Relaxed surfaces of Mg3Zn2Ga3 (Pmmm)

Miller indices refer to the conventional cell with roughly a = 4.1 Å, b = 4.2 Å, c = 8.4 Å. A slab's termination, or an adsorbate's site, needn't be the most stable one. Unless it was free, the lattice is the bulk crystal's, which may come from another functional.

A (112) slab (15 Ga, 15 Mg and 10 Zn atoms), relaxed in r2SCAN:
40
Lattice="5.7965 0 0 -0.1097 10.1245 0 0 0 23.9321" pbc="T T F"
Mg 4.434 4.194 6.968
Ga 1.541 3.902 7.075
Mg 2.529 6.595 7.191
Zn 5.486 7.006 7.188
Mg 1.336 9.422 7.233
Zn -0.015 1.732 7.324
Ga 3.078 1.656 7.313
Ga 4.248 9.4 7.252
Mg 0.12 5.159 9.429
Mg 1.516 2.477 9.618
Ga 4.424 2.636 9.615
Zn 2.991 5.021 9.582
Mg 4.225 7.693 9.633
Ga 1.353 7.761 9.632
Ga 0.055 0.034 9.668
Zn 3.013 0.081 9.668
Ga 4.428 6.018 11.905
Mg 1.525 6.077 11.945
Mg 4.491 0.902 11.987
Ga 1.588 0.962 12.027
Zn 0.11 3.49 11.966
Mg 3.008 3.49 11.966
Zn 0.055 8.552 11.966
Ga 2.953 8.552 11.966
Ga 1.592 4.343 14.317
Mg 4.5 4.502 14.314
Ga 0.164 6.945 14.264
Zn 3.003 6.898 14.264
Ga 4.553 9.342 14.3
Mg 1.681 9.41 14.299
Zn 3.025 1.958 14.35
Mg 0.099 1.82 14.503
Zn 0.234 5.247 16.608
Ga 2.938 5.323 16.619
Mg 3.487 0.384 16.741
Ga 1.658 7.704 16.68
Mg 4.571 7.682 16.699
Zn 0.42 10.097 16.744
Ga 4.475 3.077 16.858
Mg 1.582 2.785 16.964

A (001) slab (6 Ga, 6 Mg and 4 Zn atoms), relaxed in r2SCAN with the first 8 atoms held:
16
Lattice="4.0598 0 0 0 4.1374 0 0 0 28.838" pbc="T T F"
Ga 0 0 11.311
Zn 2.03 2.069 11.311
Mg 2.03 0 13.292
Ga 0 2.069 13.376
Zn 0 0 15.462
Mg 2.03 2.069 15.462
Ga 0 2.069 17.547
Mg 2.03 0 17.631
Mg 2.03 2.069 6.966
Zn 0 0 7.347
Ga 0 2.069 9.197
Mg 2.03 0 9.322
Ga 0 0 19.637
Zn 2.03 2.069 19.64
Ga 0 2.069 21.538
Mg 2.03 0 21.733

A (111) slab (12 Ga, 12 Mg and 8 Zn atoms), relaxed in r2SCAN with the first 12 atoms held:
32
Lattice="5.7965 0 0 2.8434 8.7928 0 0 0 24.5762" pbc="T T F"
Zn 2.953 6.883 10.577
Mg 5.851 6.883 10.577
Mg 1.531 4.357 11.229
Ga 4.43 4.437 11.257
Zn 3.008 2.009 11.944
Ga 5.906 2.009 11.944
Ga 4.43 8.374 12.632
Mg 7.328 8.454 12.66
Mg 3.008 5.928 13.312
Zn 5.906 5.928 13.312
Mg 4.485 3.402 13.965
Ga 1.586 3.482 13.993
Ga 1.996 1.162 7.069
Mg 4.863 1.656 7.361
Mg 3.236 7.733 7.737
Zn 6.091 7.891 7.916
Zn 1.236 3.33 8.029
Mg 4.667 5.04 8.41
Ga 7.437 5.724 8.483
Ga 3.385 2.811 9.41
Mg 1.525 0.732 9.91
Ga 4.516 0.467 9.964
Ga 2.942 1.144 14.484
Zn 5.979 1.107 14.589
Mg 4.616 7.475 15.397
Ga 7.575 7.264 15.623
Zn 3.112 4.905 16.002
Mg 6.048 4.952 16.143
Ga 4.715 2.534 16.722
Mg 1.827 2.511 16.787
Zn 3.419 0.269 16.978
Ga 0.283 0.24 17.184

A (010) slab (9 Ga, 9 Mg and 6 Zn atoms), relaxed in r2SCAN with the first 8 atoms held:
24
Lattice="4.0598 0 0 0 8.3016 0 0 0 24.6634" pbc="T T F"
Zn 0 0 11.297
Mg 2.03 2.17 11.297
Ga 0 4.151 11.297
Mg 2.03 6.132 11.297
Mg 2.03 0 13.366
Ga 0 2.085 13.366
Zn 2.03 4.151 13.366
Ga 0 6.216 13.366
Mg 2.03 2.127 7.007
Mg 2.03 6.175 7.007
Zn 0 0 7.289
Ga 0 4.151 7.254
Mg 2.03 0 9.223
Ga 0 2.133 9.185
Zn 2.03 4.151 9.153
Ga 0 6.169 9.185
Ga 0 4.151 15.309
Zn 0 0 15.515
Mg 2.03 2.139 15.468
Mg 2.03 6.163 15.468
Ga 0 2.366 17.559
Zn 2.03 4.151 17.552
Ga 0 5.936 17.559
Mg 2.03 0 17.661
